Relaxed structures from a DFT study of these cases:
- dichlorobis(cyclopentadienyl)hafnium adsorbed on a full inhibitor layer of aniline (bound by aniline → C6H6N* + ½ H2; 5.4 per nm²) on bare Cu(111)
- the reaction [C6H6N]* + HfCp2Cl2 → Cl* + [C6H6N]Hf(C5H5)2Cl (HfCp2Cl2 = dichlorobis(cyclopentadienyl)hafnium) at a full inhibitor layer of aniline (bound by aniline → C6H6N* + ½ H2; 5.4 per nm²) on bare Cu(111)
- dichlorobis(cyclopentadienyl)hafnium adsorbed on a full inhibitor layer of aniline (bound by aniline → C6H6N* + ½ H2; 5.4 per nm²), less one molecule per cell, on bare Cu(111)
- the reaction [C6H6N]* + HfCp2Cl2 → Cl* + [C6H6N]Hf(C5H5)2Cl (HfCp2Cl2 = dichlorobis(cyclopentadienyl)hafnium) at a full inhibitor layer of aniline (bound by aniline → C6H6N* + ½ H2; 5.4 per nm²), less one molecule per cell, on bare Cu(111)
- the reaction HfCp2Cl2 → Hf(C5H5)2Cl* + Cl* (HfCp2Cl2 = dichlorobis(cyclopentadienyl)hafnium) at a full inhibitor layer of aniline (bound by aniline → C6H6N* + ½ H2; 5.4 per nm²), less one molecule per cell, on bare Cu(111)

They can include metastable forms and reference structures, such as a clean host or a free molecule. Learned potentials proposed many of the starting structures, and made any amorphous part.

A slab (C58Cl2Cu108H58HfN8), relaxed in r2SCAN+rVV10 with the first 54 atoms held:
235
Lattice="13.0813 0 0 -6.5407 11.3288 0 0 0 32.5" pbc="T T F"
Cu 2.907 0 6
Cu 7.267 0 6
Cu 11.628 0 6
Cu 0.727 1.259 6
Cu 5.087 1.259 6
Cu 9.448 1.259 6
Cu -1.454 2.518 6
Cu 2.907 2.518 6
Cu 7.267 2.518 6
Cu 0.727 3.776 6
Cu 5.087 3.776 6
Cu 9.448 3.776 6
Cu -1.454 5.035 6
Cu 2.907 5.035 6
Cu 7.267 5.035 6
Cu -3.634 6.294 6
Cu 0.727 6.294 6
Cu 5.087 6.294 6
Cu -1.454 7.553 6
Cu 2.907 7.553 6
Cu 7.267 7.553 6
Cu -3.634 8.811 6
Cu 0.727 8.811 6
Cu 5.087 8.811 6
Cu -5.814 10.07 6
Cu -1.453 10.07 6
Cu 2.907 10.07 6
Cu 1.454 0 8.056
Cu 5.814 0 8.056
Cu 10.174 0 8.056
Cu -0.727 1.259 8.056
Cu 3.634 1.259 8.056
Cu 7.994 1.259 8.056
Cu 1.454 2.518 8.056
Cu 5.814 2.518 8.056
Cu 10.174 2.518 8.056
Cu -0.727 3.776 8.056
Cu 3.634 3.776 8.056
Cu 7.994 3.776 8.056
Cu -2.907 5.035 8.056
Cu 1.454 5.035 8.056
Cu 5.814 5.035 8.056
Cu -0.727 6.294 8.056
Cu 3.634 6.294 8.056
Cu 7.994 6.294 8.056
Cu -2.907 7.553 8.056
Cu 1.454 7.553 8.056
Cu 5.814 7.553 8.056
Cu -5.087 8.811 8.056
Cu -0.727 8.811 8.056
Cu 3.634 8.811 8.056
Cu -2.907 10.07 8.056
Cu 1.454 10.07 8.056
Cu 5.814 10.07 8.056
Cu 8.679 0.01 10.071
Cu 6.519 1.219 10.09
Cu 10.89 1.259 10.096
Cu 4.353 2.497 10.093
Cu 8.715 2.533 10.095
Cu 2.189 3.771 10.113
Cu 6.494 3.755 10.108
Cu 10.9 3.754 10.098
Cu 0.016 5.029 10.075
Cu 4.326 5.008 10.139
Cu -2.212 6.3 10.107
Cu 2.185 6.311 10.131
Cu 6.561 6.279 10.099
Cu 0.006 7.522 10.106
Cu 4.36 7.536 10.086
Cu 8.714 7.531 10.097
Cu -2.158 8.81 10.064
Cu 2.163 8.79 10.083
Cu 4.377 10.034 10.072
Cu -4.357 10.085 10.078
Cu -0.021 10.058 10.06
Cu -6.53 11.324 10.096
Cu 2.185 1.276 10.161
Cu -0.016 2.466 10.156
Cu 8.757 5.005 10.152
Cu 6.533 8.752 10.157
Cu -2.215 11.288 10.164
Cu -1.432 5.075 12.03
Cu -3.58 8.862 11.988
Cu 2.871 10.151 11.985
Cu 5.084 1.236 12.067
Cu 9.392 1.215 12.097
Cu 7.256 2.45 12.088
Cu 0.715 3.75 12.063
Cu 7.275 4.942 12.075
Cu 5.12 6.261 12.062
Cu -1.46 7.553 12.091
Cu 0.717 8.802 12.096
Cu 7.276 10.015 12.067
Cu 5.081 11.322 12.055
Cu 2.862 0.009 12.24
Cu -1.451 2.518 12.214
Cu 2.978 2.582 12.182
Cu 2.842 5.154 12.19
Cu -3.596 6.293 12.248
Cu 0.69 6.311 12.238
Cu 2.979 7.675 12.151
Cu 5.158 8.791 12.23
Cu 0.666 11.284 12.23
Cu 0.711 1.224 12.285
Cu 9.434 3.693 12.264
Cu 5.113 3.776 12.259
Cu 7.302 7.462 12.279
H -1.394 10.027 12.8
N -0.469 9.888 13.213
N 3.983 3.332 13.846
N 10.736 3.27 13.816
N 1.814 5.876 13.832
N 3.904 8.586 13.786
N 1.854 0.705 13.874
N 8.497 7.013 13.852
H 3.502 9.516 13.928
H 0.697 3.405 14.133
H 3.434 4.146 14.118
H -2.181 4.252 14.051
H 7.203 4.616 14.097
H 2.255 6.748 14.119
H 6.931 9.741 14.067
H 5.685 1.232 14.155
H 2.344 1.543 14.184
H -4.154 7.886 14.152
H 11.372 0.681 14.296
H 5.139 6.271 14.492
C -0.605 9.62 14.582
H -2.729 9.966 14.625
H 1.477 9.232 14.861
C 10.715 2.593 15.048
C 4.446 2.765 15.046
C 7.631 5.023 15.021
C 1.382 5.26 15.02
C 8.306 6.247 15.012
C -5.737 10.121 15.009
C -5.012 11.316 15.033
C 5.317 1.673 15.087
C 0.841 3.973 15.058
C 4.127 8.09 15.075
C 11.075 1.246 15.181
C -1.858 9.672 15.207
C 4.761 6.867 15.325
C 0.513 9.292 15.354
H 3.21 9.799 16.005
H 10.207 4.372 16.131
H 6.59 8.449 16.11
H 6.955 3.349 16.158
C 10.443 3.317 16.215
C 7.46 4.304 16.192
C 1.545 5.935 16.237
C 8.814 6.714 16.235
H 1.966 6.93 16.228
H -3.705 7.638 16.248
C 3.689 8.842 16.177
C 7.118 9.391 16.166
H 6.456 0.325 16.294
C 1.968 0.455 16.282
C 5.765 1.158 16.296
H 2.535 1.376 16.33
H 0.102 2.372 16.265
C 4.028 3.311 16.272
C 0.504 3.375 16.263
H 3.347 4.152 16.272
C 11.187 0.666 16.437
H 5.021 10.983 16.518
C 4.927 6.417 16.626
C -1.976 9.421 16.565
C 0.384 9.049 16.713
H 5.424 5.475 16.798
H -2.943 9.505 17.043
H 1.262 8.805 17.295
C -0.859 9.109 17.33
C 7.919 4.805 17.406
C 1.2 5.341 17.441
C 8.603 6.015 17.414
C -5.502 9.862 17.39
C -4.824 11.074 17.443
C 5.342 1.705 17.502
C 10.509 2.721 17.463
C 4.469 2.787 17.477
C 0.686 4.051 17.465
C 3.845 8.381 17.472
C 10.89 1.39 17.587
C 4.458 7.157 17.709
H 10.289 3.316 18.342
H 7.77 4.239 18.316
H 9.006 6.415 18.34
H 3.464 8.979 18.292
H 7.454 9.259 18.286
H 2.111 0.113 18.385
H 5.689 1.286 18.438
H 4.117 3.236 18.401
H 0.415 3.573 18.399
H 1.343 5.895 18.363
H -0.966 8.931 18.393
H 10.991 0.93 18.564
H 4.524 6.757 18.715
H 5.508 9.649 19.137
H 6.268 7.379 19.648
C 5.41 9.997 20.154
H 5.092 5.263 20.36
Cu -4.743 8.416 20.399
C 6.106 4.927 20.534
N 6.853 7.266 20.477
Cl -3.053 9.627 20.458
H 5.565 2.857 20.592
C 7.135 5.865 20.635
H -5.668 10.91 20.554
C 6.375 3.573 20.679
H 3.329 9.434 20.691
C 7.668 3.131 20.935
C 8.433 5.418 20.884
H 9.247 6.136 20.923
C 6.421 10.662 20.902
H 7.875 2.073 21.038
C 8.695 4.062 21.038
C 4.257 9.913 20.956
H 9.712 3.735 21.219
Hf 6.009 8.492 22.099
Cl 4.031 7.095 22.206
C 4.548 10.501 22.211
C 5.879 10.987 22.163
H -4.101 7.499 22.758
H 12.934 0.179 22.955
H 3.869 10.573 23.047
C 8.094 7.771 23.31
H 6.991 5.845 23.509
H -4.704 9.955 23.563
C 7.061 6.9 23.726
C 7.78 9.076 23.748
C 6.122 7.665 24.459
C 6.558 9.006 24.468
H 5.205 7.294 24.886
H 6.049 9.834 24.938

A slab (C42ClCu108H42N7), relaxed in r2SCAN+rVV10 with the first 54 atoms held:
200
Lattice="13.0813 0 0 -6.5407 11.3288 0 0 0 32.5" pbc="T T F"
Cu 2.907 0 6
Cu 7.267 0 6
Cu 11.628 0 6
Cu 0.727 1.259 6
Cu 5.087 1.259 6
Cu 9.448 1.259 6
Cu -1.454 2.518 6
Cu 2.907 2.518 6
Cu 7.267 2.518 6
Cu 0.727 3.776 6
Cu 5.087 3.776 6
Cu 9.448 3.776 6
Cu -1.454 5.035 6
Cu 2.907 5.035 6
Cu 7.267 5.035 6
Cu -3.634 6.294 6
Cu 0.727 6.294 6
Cu 5.087 6.294 6
Cu -1.454 7.553 6
Cu 2.907 7.553 6
Cu 7.267 7.553 6
Cu -3.634 8.811 6
Cu 0.727 8.811 6
Cu 5.087 8.811 6
Cu -5.814 10.07 6
Cu -1.453 10.07 6
Cu 2.907 10.07 6
Cu 1.454 0 8.056
Cu 5.814 0 8.056
Cu 10.174 0 8.056
Cu -0.727 1.259 8.056
Cu 3.634 1.259 8.056
Cu 7.994 1.259 8.056
Cu 1.454 2.518 8.056
Cu 5.814 2.518 8.056
Cu 10.174 2.518 8.056
Cu -0.727 3.776 8.056
Cu 3.634 3.776 8.056
Cu 7.994 3.776 8.056
Cu -2.907 5.035 8.056
Cu 1.454 5.035 8.056
Cu 5.814 5.035 8.056
Cu -0.727 6.294 8.056
Cu 3.634 6.294 8.056
Cu 7.994 6.294 8.056
Cu -2.907 7.553 8.056
Cu 1.454 7.553 8.056
Cu 5.814 7.553 8.056
Cu -5.087 8.811 8.056
Cu -0.727 8.811 8.056
Cu 3.634 8.811 8.056
Cu -2.907 10.07 8.056
Cu 1.454 10.07 8.056
Cu 5.814 10.07 8.056
Cu 8.685 0.015 10.054
Cu 6.515 1.231 10.07
Cu 10.902 1.258 10.09
Cu 4.35 2.493 10.099
Cu 8.716 2.535 10.086
Cu 2.185 3.769 10.11
Cu 6.488 3.761 10.1
Cu 10.903 3.755 10.098
Cu 0.015 5.032 10.077
Cu 4.321 5.005 10.144
Cu 8.755 5.007 10.15
Cu -2.214 6.293 10.103
Cu 2.182 6.311 10.123
Cu 6.557 6.28 10.097
Cu 0.01 7.532 10.122
Cu 4.357 7.539 10.084
Cu 8.714 7.53 10.108
Cu -2.156 8.809 10.076
Cu 2.153 8.796 10.084
Cu 4.38 10.034 10.065
Cu -4.352 10.075 10.082
Cu -0.028 10.051 10.077
Cu -6.522 11.316 10.094
Cu 2.19 1.267 10.169
Cu -0.01 2.462 10.16
Cu 6.532 8.746 10.167
Cu -2.212 11.282 10.176
Cu -1.432 5.072 12.035
Cu -3.564 8.85 12.01
Cu 2.896 10.161 11.969
Cu 7.217 0.01 12.122
Cu 5.083 1.227 12.077
Cu 9.418 1.233 12.068
Cu 7.255 2.468 12.065
Cu 0.711 3.752 12.068
Cu 7.264 4.944 12.065
Cu 5.116 6.257 12.061
Cu -1.471 7.541 12.085
Cu 2.975 7.664 12.126
Cu 0.7 8.816 12.145
Cu 7.275 10.002 12.069
Cu 5.094 11.325 12.054
Cu -1.442 2.526 12.217
Cu 2.955 2.581 12.183
Cu 2.825 5.152 12.181
Cu 0.68 6.329 12.239
Cu 5.141 8.807 12.247
Cu 0.717 1.211 12.285
Cu 5.112 3.749 12.272
Cu 9.435 3.692 12.253
Cu -3.605 6.277 12.26
Cu 7.302 7.452 12.299
Cu -3.673 11.314 12.252
H -1.002 9.931 13.451
N 0.004 10.101 13.465
N 3.918 3.32 13.837
N 10.725 3.287 13.815
N 1.835 5.915 13.818
N 3.828 8.573 13.758
N 1.851 0.635 13.896
N 8.473 6.887 13.899
H 3.344 9.456 13.942
H 7.219 4.463 14.017
H 3.476 4.206 14.079
H -2.214 4.27 14.056
H 2.283 6.788 14.087
H 7.279 9.493 14.087
H 11.334 0.684 14.237
H 2.307 1.493 14.199
H 0.711 3.459 14.169
H -4.174 7.745 14.233
H 4.919 0.83 14.257
H 5.155 6.276 14.385
H 7.908 0.784 14.522
C 0.472 10.18 14.801
C 10.736 2.596 15.039
C 7.61 4.839 14.969
C 1.38 5.338 15.016
C 8.259 6.079 15.028
C 4.126 8.066 15.032
C -5.643 10.007 15.04
C 11.1 1.249 15.142
C 4.205 2.7 15.066
C 0.83 4.057 15.079
C -5.053 11.286 15.058
C 4.711 1.401 15.167
C 4.81 6.866 15.238
C 1.166 11.314 15.233
H -0.335 8.276 15.398
C 0.182 9.173 15.729
H 6.905 3.107 16.008
H 3.157 9.713 16.005
C 7.409 4.064 16.101
H 6.592 8.387 16.138
C 10.493 3.3 16.225
H 3.514 4.387 16.208
H 10.236 4.351 16.165
C 1.519 6.053 16.214
H 1.941 7.05 16.187
C 3.71 8.794 16.155
C 7.043 9.367 16.193
C 1.71 0.542 16.309
H 0.038 2.51 16.315
C 3.93 3.389 16.259
C 0.455 3.506 16.294
C 8.712 6.502 16.289
C 11.262 0.652 16.381
C 4.905 0.808 16.406
H 2.18 1.515 16.365
H -3.815 7.433 16.375
H 5.047 10.952 16.427
C 5.077 6.43 16.528
H -1.295 11.112 16.465
C 8.033 0.147 16.572
H 5.62 5.509 16.669
H 8.519 1.061 16.889
C 0.533 9.329 17.063
C 7.815 4.527 17.349
C 1.143 5.499 17.427
C 8.471 5.752 17.432
C 3.98 8.354 17.439
C 10.628 2.692 17.463
C 4.175 2.812 17.495
C 0.613 4.216 17.478
C 7.193 9.989 17.455
C 1.168 10.49 17.495
C -5.261 11.259 17.494
C 11.034 1.366 17.553
C 4.66 1.512 17.58
C 4.671 7.164 17.637
H 0.278 8.55 17.768
Cu -3.961 9.699 17.91
H 7.637 3.929 18.234
H 1.269 6.079 18.335
H 3.638 8.945 18.282
H 6.689 9.572 18.321
H 1.313 0.505 18.415
H 10.443 3.276 18.357
H 3.962 3.384 18.392
H 0.31 3.775 18.42
H 8.829 6.132 18.383
H 11.169 0.89 18.517
H 4.829 1.035 18.538
H 1.403 10.623 18.544
H 4.894 6.807 18.635
Cl -2.348 8.619 18.64

A molecule (C16ClH16HfN), relaxed in r2SCAN+rVV10:
35
C16ClH16HfN
N -1.141 -0.697 -0.13
C -0.584 -1.656 -0.94
C -1.342 -2.739 -1.427
C -0.772 -3.701 -2.242
C 0.571 -3.628 -2.604
C 1.332 -2.566 -2.132
C 0.771 -1.594 -1.315
H -2.131 -0.865 0.015
H -2.39 -2.809 -1.152
H -1.385 -4.521 -2.6
H 1.012 -4.383 -3.242
H 2.379 -2.488 -2.404
H 1.382 -0.77 -0.963
Hf -0.542 1.027 0.879
C -0.039 -0.223 3.006
C 0.851 -0.731 2.04
C 1.727 0.312 1.661
C 1.4 1.459 2.431
C 0.304 1.131 3.252
H -0.863 -0.755 3.454
H 0.831 -1.721 1.612
H 2.533 0.235 0.948
H 1.904 2.411 2.392
H -0.207 1.798 3.929
C -1.363 2.35 -1.108
C -1.111 3.301 -0.093
C 0.274 3.306 0.171
C 0.884 2.354 -0.69
C -0.129 1.777 -1.487
H -2.333 2.08 -1.495
H -1.856 3.888 0.419
H 0.778 3.934 0.887
H 1.938 2.133 -0.745
H 0.007 0.996 -2.219
Cl -2.69 1.356 1.891

A slab (C52Cl2Cu108H52HfN7), relaxed in r2SCAN+rVV10 with the first 54 atoms held:
222
Lattice="13.0813 0 0 -6.5407 11.3288 0 0 0 30" pbc="T T F"
Cu 2.907 0 6
Cu 7.267 0 6
Cu 11.628 0 6
Cu 0.727 1.259 6
Cu 5.087 1.259 6
Cu 9.448 1.259 6
Cu -1.454 2.518 6
Cu 2.907 2.518 6
Cu 7.267 2.518 6
Cu 0.727 3.776 6
Cu 5.087 3.776 6
Cu 9.448 3.776 6
Cu -1.454 5.035 6
Cu 2.907 5.035 6
Cu 7.267 5.035 6
Cu -3.634 6.294 6
Cu 0.727 6.294 6
Cu 5.087 6.294 6
Cu -1.454 7.553 6
Cu 2.907 7.553 6
Cu 7.267 7.553 6
Cu -3.634 8.811 6
Cu 0.727 8.811 6
Cu 5.087 8.811 6
Cu -5.814 10.07 6
Cu -1.453 10.07 6
Cu 2.907 10.07 6
Cu 1.454 0 8.056
Cu 5.814 0 8.056
Cu 10.174 0 8.056
Cu -0.727 1.259 8.056
Cu 3.634 1.259 8.056
Cu 7.994 1.259 8.056
Cu 1.454 2.518 8.056
Cu 5.814 2.518 8.056
Cu 10.174 2.518 8.056
Cu -0.727 3.776 8.056
Cu 3.634 3.776 8.056
Cu 7.994 3.776 8.056
Cu -2.907 5.035 8.056
Cu 1.454 5.035 8.056
Cu 5.814 5.035 8.056
Cu -0.727 6.294 8.056
Cu 3.634 6.294 8.056
Cu 7.994 6.294 8.056
Cu -2.907 7.553 8.056
Cu 1.454 7.553 8.056
Cu 5.814 7.553 8.056
Cu -5.087 8.811 8.056
Cu -0.727 8.811 8.056
Cu 3.634 8.811 8.056
Cu -2.907 10.07 8.056
Cu 1.454 10.07 8.056
Cu 5.814 10.07 8.056
Cu 6.533 1.21 10.096
Cu 10.893 1.232 10.073
Cu 2.175 1.28 10.138
Cu -0.001 2.476 10.113
Cu 4.347 2.501 10.089
Cu 8.711 2.514 10.064
Cu 2.176 3.778 10.115
Cu 6.488 3.75 10.099
Cu 10.906 3.754 10.071
Cu 4.319 5.001 10.14
Cu 8.729 5.029 10.091
Cu 0.006 5.053 10.093
Cu -2.216 6.279 10.108
Cu 2.188 6.316 10.13
Cu 6.553 6.28 10.09
Cu 4.363 7.537 10.082
Cu 0.027 7.551 10.149
Cu -2.186 8.79 10.08
Cu 2.173 8.8 10.094
Cu -0.033 10.047 10.141
Cu 4.387 10.033 10.077
Cu -4.353 10.057 10.112
Cu -6.522 11.319 10.099
Cu -2.224 11.303 10.128
Cu 2.145 11.327 10.068
Cu -4.356 7.553 10.16
Cu 6.538 8.746 10.163
Cu 7.256 4.939 12.047
Cu 2.93 10.158 11.994
Cu 11.625 0.002 12.089
Cu 5.097 1.216 12.065
Cu 9.451 1.267 12.091
Cu 7.284 2.462 12.063
Cu 11.602 2.488 12.121
Cu 0.673 3.737 12.066
Cu 9.465 3.724 12.095
Cu -1.477 4.983 12.086
Cu 5.114 6.236 12.055
Cu -1.434 7.492 12.063
Cu 3.008 7.638 12.145
Cu 7.253 10.011 12.07
Cu 2.817 0.084 12.19
Cu 2.961 2.603 12.174
Cu 2.813 5.128 12.187
Cu 9.46 6.233 12.241
Cu 0.687 6.294 12.248
Cu -3.604 8.809 12.181
Cu 0.789 8.816 12.216
Cu 5.15 8.797 12.236
Cu -1.523 10.031 12.161
Cu 0.708 11.321 12.235
Cu 0.67 1.248 12.275
Cu 5.119 3.733 12.262
Cu 7.29 7.428 12.294
N 3.965 3.309 13.848
N 1.807 5.885 13.85
N 3.947 8.427 13.79
N -2.603 9.483 13.821
N 0.667 10.131 13.82
N 1.82 0.769 13.857
H 7.787 4.134 13.863
N 8.44 6.777 13.89
H 0.302 3.637 14.141
H 3.468 4.159 14.115
H 2.311 6.727 14.12
H -1.577 6.964 14.076
H 3.487 9.298 14.056
H 7.257 9.615 14.06
H -0.243 9.762 14.095
H -3.033 10.358 14.119
H 5.494 1.071 14.203
H 2.265 1.633 14.161
H 5.179 6.012 14.175
H 8.978 0.772 14.317
H -4.298 7.663 14.255
C 7.973 4.562 14.856
C 1.44 0.089 15.025
C 1.359 5.3 15.042
C 8.315 5.912 14.986
C -1.711 7.515 15.013
C 4.362 7.845 14.999
C -2.246 8.808 15.003
C -5.648 10.133 15.01
C 1.353 10.377 15.021
C 5.13 1.543 15.12
C 4.352 2.702 15.056
C 0.601 4.125 15.074
C 4.964 6.589 15.081
C 8.777 0.125 15.17
H 7.56 2.689 15.802
C 7.851 3.722 15.951
H 6.748 8.452 16.13
H 0.399 8.746 16.052
H 3.77 9.555 16.132
H 3.331 4.168 16.249
H -1.056 5.848 16.172
C -1.411 6.868 16.201
C 4.156 8.55 16.191
C -2.457 9.43 16.244
C 7.137 9.459 16.183
C 1.064 9.596 16.154
C 1.658 0.683 16.277
C 5.49 0.997 16.345
H 2.097 1.671 16.323
H -0.404 2.661 16.266
C 3.941 3.276 16.27
C 0.188 3.569 16.277
H 5.793 5.088 16.347
C 1.685 5.902 16.27
C 5.313 6.054 16.311
C 8.561 6.382 16.287
H 2.265 6.819 16.274
H -2.891 10.421 16.271
H 6.096 0.104 16.371
C 9.326 0.43 16.41
H -4.234 7.416 16.43
H 10.004 1.274 16.488
C 8.071 4.215 17.233
C 8.438 5.548 17.386
C -1.592 7.511 17.421
C 4.471 8.001 17.423
C -2.119 8.797 17.431
C 1.589 9.924 17.392
C -5.731 10.063 17.419
C 1.341 0.018 17.452
C 5.085 1.583 17.539
C 4.308 2.734 17.49
C 0.544 4.158 17.488
C 1.294 5.33 17.469
C 5.05 6.74 17.492
C 2.454 11.008 17.532
H 7.922 3.575 18.093
H 10.067 2.806 18.292
H -1.344 6.999 18.344
H 4.289 8.58 18.323
H 1.343 9.309 18.251
H 7.11 9.532 18.333
H 1.529 0.514 18.399
H 3.973 3.217 18.402
H 0.237 3.711 18.424
H 1.577 5.813 18.399
H 8.621 5.959 18.373
H 5.319 6.3 18.445
H -2.288 9.318 18.368
H 5.371 1.142 18.488
H 2.893 11.226 18.497
H 11.746 0.718 18.572
H 7.873 1.637 19.078
C 10.815 2.68 19.059
C 11.71 1.6 19.194
C -1.987 3.61 20.1
C 7.952 1.732 20.15
C -0.543 1.852 20.316
H -2.484 4.555 20.255
H 8.223 3.924 20.467
H 0.207 1.185 20.712
H 1.193 10.957 20.831
C 8.134 2.933 20.885
C -0.908 3.103 20.857
Cl 4.07 10.54 20.945
C 7.85 0.671 21.079
Hf 10.202 1.571 21.209
H -0.48 3.561 21.733
C 8.173 2.604 22.255
C 8.006 1.201 22.375
H 8.336 3.29 23.071
H 8.035 0.639 23.295
Cl 11.029 1.795 23.443

A slab (C52Cl2Cu108H52HfN7), relaxed in r2SCAN+rVV10 with the first 54 atoms held:
222
Lattice="13.0813 0 0 -6.5407 11.3288 0 0 0 30" pbc="T T F"
Cu 2.907 0 6
Cu 7.267 0 6
Cu 11.628 0 6
Cu 0.727 1.259 6
Cu 5.087 1.259 6
Cu 9.448 1.259 6
Cu -1.454 2.518 6
Cu 2.907 2.518 6
Cu 7.267 2.518 6
Cu 0.727 3.776 6
Cu 5.087 3.776 6
Cu 9.448 3.776 6
Cu -1.454 5.035 6
Cu 2.907 5.035 6
Cu 7.267 5.035 6
Cu -3.634 6.294 6
Cu 0.727 6.294 6
Cu 5.087 6.294 6
Cu -1.454 7.553 6
Cu 2.907 7.553 6
Cu 7.267 7.553 6
Cu -3.634 8.811 6
Cu 0.727 8.811 6
Cu 5.087 8.811 6
Cu -5.814 10.07 6
Cu -1.453 10.07 6
Cu 2.907 10.07 6
Cu 1.454 0 8.056
Cu 5.814 0 8.056
Cu 10.174 0 8.056
Cu -0.727 1.259 8.056
Cu 3.634 1.259 8.056
Cu 7.994 1.259 8.056
Cu 1.454 2.518 8.056
Cu 5.814 2.518 8.056
Cu 10.174 2.518 8.056
Cu -0.727 3.776 8.056
Cu 3.634 3.776 8.056
Cu 7.994 3.776 8.056
Cu -2.907 5.035 8.056
Cu 1.454 5.035 8.056
Cu 5.814 5.035 8.056
Cu -0.727 6.294 8.056
Cu 3.634 6.294 8.056
Cu 7.994 6.294 8.056
Cu -2.907 7.553 8.056
Cu 1.454 7.553 8.056
Cu 5.814 7.553 8.056
Cu -5.087 8.811 8.056
Cu -0.727 8.811 8.056
Cu 3.634 8.811 8.056
Cu -2.907 10.07 8.056
Cu 1.454 10.07 8.056
Cu 5.814 10.07 8.056
Cu 6.532 1.206 10.091
Cu 10.89 1.225 10.073
Cu 2.172 1.277 10.132
Cu -0.005 2.471 10.11
Cu 4.344 2.498 10.084
Cu 8.709 2.508 10.065
Cu 6.486 3.745 10.097
Cu 10.902 3.747 10.07
Cu 2.171 3.775 10.113
Cu 0.002 5.049 10.092
Cu 4.316 4.996 10.134
Cu 8.726 5.022 10.09
Cu -2.219 6.271 10.103
Cu 2.185 6.312 10.126
Cu 6.552 6.273 10.088
Cu 0.025 7.545 10.142
Cu 4.361 7.532 10.08
Cu -2.188 8.784 10.075
Cu 2.171 8.796 10.091
Cu -0.036 10.042 10.134
Cu 4.386 10.028 10.075
Cu -4.354 10.052 10.11
Cu -6.525 11.314 10.097
Cu -2.229 11.298 10.122
Cu 2.143 11.323 10.067
Cu -4.358 7.547 10.153
Cu 6.536 8.739 10.157
Cu 7.254 4.931 12.049
Cu 5.11 6.231 12.047
Cu 2.926 10.154 11.994
Cu 5.094 1.211 12.052
Cu 9.447 1.261 12.093
Cu 7.281 2.456 12.063
Cu 11.597 2.483 12.119
Cu 0.667 3.733 12.064
Cu 9.46 3.719 12.097
Cu -1.483 4.979 12.085
Cu -1.439 7.483 12.055
Cu 3.006 7.636 12.144
Cu 7.25 10.006 12.064
Cu 5.081 11.327 12.087
Cu 2.812 0.083 12.186
Cu 2.96 2.603 12.169
Cu 2.808 5.129 12.185
Cu 9.452 6.228 12.238
Cu 0.684 6.289 12.245
Cu -3.608 8.804 12.175
Cu 0.783 8.808 12.207
Cu 5.145 8.792 12.23
Cu -1.53 10.025 12.152
Cu 0.702 11.315 12.226
Cu 0.668 1.244 12.267
Cu 5.115 3.729 12.253
Cu 7.285 7.424 12.286
N 3.965 3.311 13.843
N 3.941 8.44 13.787
N -2.609 9.478 13.814
N 0.653 10.124 13.808
N 1.816 0.774 13.852
H 7.74 4.145 13.876
N 1.802 5.89 13.851
N 8.432 6.779 13.886
H 3.478 9.312 14.046
H 0.3 3.643 14.132
H 3.473 4.164 14.11
H 2.304 6.734 14.122
H -1.587 6.956 14.061
H 7.235 9.629 14.056
H -0.254 9.747 14.08
H -3.038 10.352 14.115
H 5.467 1.054 14.194
H 2.263 1.638 14.155
H 5.169 6.028 14.194
H -4.299 7.664 14.247
H 8.916 0.802 14.317
C 7.944 4.573 14.865
C 1.442 0.093 15.021
C 4.356 2.705 15.049
C 1.359 5.299 15.042
C 8.304 5.92 14.987
C -1.713 7.507 14.999
C 4.356 7.869 15.002
C -2.246 8.801 14.994
C -5.655 10.14 15.007
C 1.331 10.379 15.012
C 5.119 1.536 15.112
C 0.602 4.123 15.068
C 4.958 6.614 15.094
C 8.73 0.145 15.167
H 7.515 2.711 15.824
C 7.823 3.74 15.965
H 0.411 8.721 16.031
H 6.747 8.459 16.128
C 1.056 9.586 16.14
H 3.764 9.591 16.117
H 3.361 4.188 16.244
H -1.055 5.837 16.153
C -1.407 6.859 16.185
C 4.151 8.586 16.187
C -2.448 9.422 16.237
C 7.141 9.464 16.18
C 1.678 0.681 16.273
C 5.482 0.992 16.337
H 2.121 1.667 16.317
H -0.402 2.653 16.253
C 3.962 3.289 16.264
C 0.191 3.56 16.268
C 1.689 5.893 16.273
C 5.308 6.092 16.33
C 8.563 6.393 16.283
H 2.269 6.809 16.281
H -2.881 10.413 16.267
H 6.074 0.089 16.362
C 9.268 0.457 16.41
H 5.788 5.127 16.376
H -4.222 7.425 16.419
H 9.922 1.319 16.496
C 8.06 4.236 17.242
C 1.371 0.013 17.448
C 8.442 5.566 17.386
C -1.579 7.5 17.407
C 4.466 8.05 17.424
C -2.103 8.787 17.421
C 1.57 9.919 17.38
C -5.708 10.061 17.416
C 5.094 1.587 17.532
C 4.332 2.748 17.484
C 0.549 4.142 17.482
C 1.298 5.314 17.469
C 5.046 6.79 17.504
C 2.409 11.022 17.526
H 7.912 3.603 18.108
H 1.337 9.295 18.236
H -1.327 6.987 18.327
H 4.285 8.637 18.318
H 7.141 9.526 18.33
H 1.573 0.504 18.394
H 10.064 2.859 18.351
H 4.011 3.24 18.396
H 0.243 3.689 18.416
H 1.583 5.791 18.401
H 8.638 5.979 18.371
H -2.263 9.309 18.359
H 11.69 0.713 18.465
H 5.382 1.146 18.48
H 5.318 6.36 18.462
H 2.84 11.245 18.493
C 11.695 1.559 19.136
H 7.885 1.693 19.1
C 10.83 2.671 19.088
C -0.516 1.725 20.242
C 7.983 1.718 20.175
C -1.915 3.532 20.17
H -2.379 4.48 20.395
H 0.227 1.017 20.575
H 8.291 3.881 20.626
H 1.198 10.908 20.721
C -0.828 2.953 20.863
Cl 4.086 10.435 20.851
C 7.879 0.602 21.034
C 8.195 2.867 20.982
Hf 10.249 1.459 21.194
H -0.36 3.35 21.749
C 8.245 2.45 22.327
C 8.059 1.045 22.36
H 8.09 0.425 23.241
H 8.429 3.08 23.183
Cl 11.111 1.592 23.421
